Relaxed structures: In(101) on LaInO3(100) (orthorhombic perovskite structure)

The metal film is strained to fit the substrate, and the learned potential PET-MAD placed it. DFT then relaxed the substrate's upper half and the film's two nearest planes, with the rest of the film rigid.

The strained film alone (40 In atoms), relaxed in r2SCAN+rVV10:
40
Lattice="0 5.7177 0 -16.4382 0 0 0 0 32.3189" pbc="T T F"
In -7.826 4.924 18.445
In -4.546 4.949 18.446
In -6.182 2.018 18.463
In -16.023 2.07 18.524
In -12.772 2.09 18.504
In -9.478 2.077 18.482
In -2.873 2.089 18.478
In -11.168 4.945 18.49
In -1.217 4.934 18.493
In -14.416 4.943 18.567
In -7.9 5.101 21.437
In -4.645 5.098 21.438
In -16.145 2.21 21.506
In -12.853 2.207 21.497
In -9.543 2.232 21.472
In -3.014 2.228 21.465
In -6.279 2.251 21.466
In -14.483 5.052 21.532
In -11.177 5.086 21.481
In -1.369 5.083 21.476
In -14.475 1.319 24.185
In -11.188 1.319 24.185
In -7.9 1.319 24.185
In -4.612 1.319 24.185
In -1.325 1.319 24.185
In -16.119 4.178 24.185
In -12.831 4.178 24.185
In -9.544 4.178 24.185
In -6.256 4.178 24.185
In -2.969 4.178 24.185
In -16.119 0.181 26.885
In -12.831 0.181 26.885
In -9.544 0.181 26.885
In -6.256 0.181 26.885
In -2.969 0.181 26.885
In -14.475 3.04 26.885
In -11.188 3.04 26.885
In -7.9 3.04 26.885
In -4.612 3.04 26.885
In -1.325 3.04 26.885

The substrate's slab alone (16 In, 16 La and 48 O atoms), relaxed in r2SCAN+rVV10:
80
Lattice="0 5.7177 0 -16.4382 0 0 0 0 32.3189" pbc="T T F"
O -16.298 1.949 5.5
O -12.473 1.949 5.5
O -8.079 1.949 5.5
O -4.254 1.949 5.5
O -14.385 5.07 6.036
O -6.166 5.07 6.036
La -10.276 2.728 6.146
La -2.057 2.728 6.146
In -16.324 0.088 6.436
In -12.447 0.088 6.436
In -8.105 0.088 6.436
In -4.227 0.088 6.436
O -10.276 0.398 6.503
O -2.057 0.398 6.503
La -14.386 2.8 6.546
La -6.167 2.8 6.546
O -11.851 4.03 7.494
O -8.699 4.03 7.493
O -3.632 4.03 7.494
O -0.48 4.03 7.493
O -15.976 1.063 8.28
O -12.79 1.062 8.282
O -7.757 1.063 8.28
O -4.57 1.062 8.282
O -14.384 3.534 9.017
O -6.165 3.534 9.017
La -10.275 5.594 8.975
La -2.056 5.594 8.975
In -16.404 2.884 9.303
In -12.365 2.883 9.303
In -8.184 2.884 9.303
In -4.146 2.883 9.303
O -10.274 2.26 9.425
O -2.055 2.26 9.425
La -14.384 0.092 9.75
La -6.165 0.092 9.75
O -11.841 4.599 10.513
O -8.707 4.599 10.513
O -3.622 4.599 10.513
O -0.487 4.599 10.513
O -15.951 1.74 11.127
O -12.816 1.74 11.127
O -7.732 1.74 11.127
O -4.597 1.74 11.127
La -10.274 2.95 11.889
La -2.055 2.95 11.889
O -14.384 5.118 12.215
O -6.165 5.118 12.215
In -12.294 0.024 12.337
In -8.255 0.024 12.337
In -4.075 0.024 12.337
In -0.036 0.024 12.337
O -10.275 0.674 12.623
O -2.056 0.674 12.623
La -14.386 2.735 12.666
La -6.167 2.735 12.666
O -11.865 3.923 13.36
O -8.678 3.92 13.357
O -3.646 3.923 13.36
O -0.459 3.92 13.357
O -15.961 1.171 14.145
O -12.809 1.171 14.146
O -7.742 1.171 14.145
O -4.59 1.171 14.146
O -14.386 3.256 15.138
O -6.167 3.256 15.138
La -10.278 5.659 15.092
La -2.059 5.659 15.092
In -12.215 2.947 15.204
In -8.338 2.947 15.203
In -3.996 2.947 15.204
In -0.119 2.947 15.203
La -14.386 5.587 15.493
La -6.167 5.587 15.493
O -10.277 2.211 15.603
O -2.057 2.211 15.603
O -12.19 4.809 16.14
O -8.364 4.808 16.139
O -3.97 4.809 16.14
O -0.145 4.808 16.139

The strained film alone (40 In atoms), relaxed in r2SCAN+rVV10:
40
Lattice="0 5.7177 0 -16.4382 0 0 0 0 32.3189" pbc="T T F"
In -13.195 0.633 18.059
In -9.907 0.633 18.059
In -6.62 0.633 18.059
In -3.332 0.633 18.059
In -0.044 0.633 18.059
In -14.839 3.492 18.059
In -11.551 3.492 18.059
In -8.263 3.492 18.059
In -4.976 3.492 18.059
In -1.688 3.492 18.059
In -13.194 2.402 20.795
In -9.907 2.402 20.795
In -6.619 2.402 20.795
In -3.332 2.402 20.795
In -0.044 2.402 20.795
In -14.838 5.261 20.795
In -11.551 5.261 20.795
In -8.263 5.261 20.795
In -4.975 5.261 20.795
In -1.688 5.261 20.795
In -14.839 1.25 23.444
In -11.552 1.25 23.444
In -8.264 1.25 23.444
In -4.976 1.25 23.444
In -1.689 1.25 23.444
In -13.196 4.109 23.444
In -9.908 4.109 23.444
In -6.62 4.109 23.444
In -3.333 4.109 23.444
In -0.045 4.109 23.444
In -13.196 0.112 26.143
In -9.908 0.112 26.143
In -6.62 0.112 26.143
In -3.333 0.112 26.143
In -0.045 0.112 26.143
In -14.839 2.971 26.143
In -11.552 2.971 26.143
In -8.264 2.971 26.143
In -4.976 2.971 26.143
In -1.689 2.971 26.143
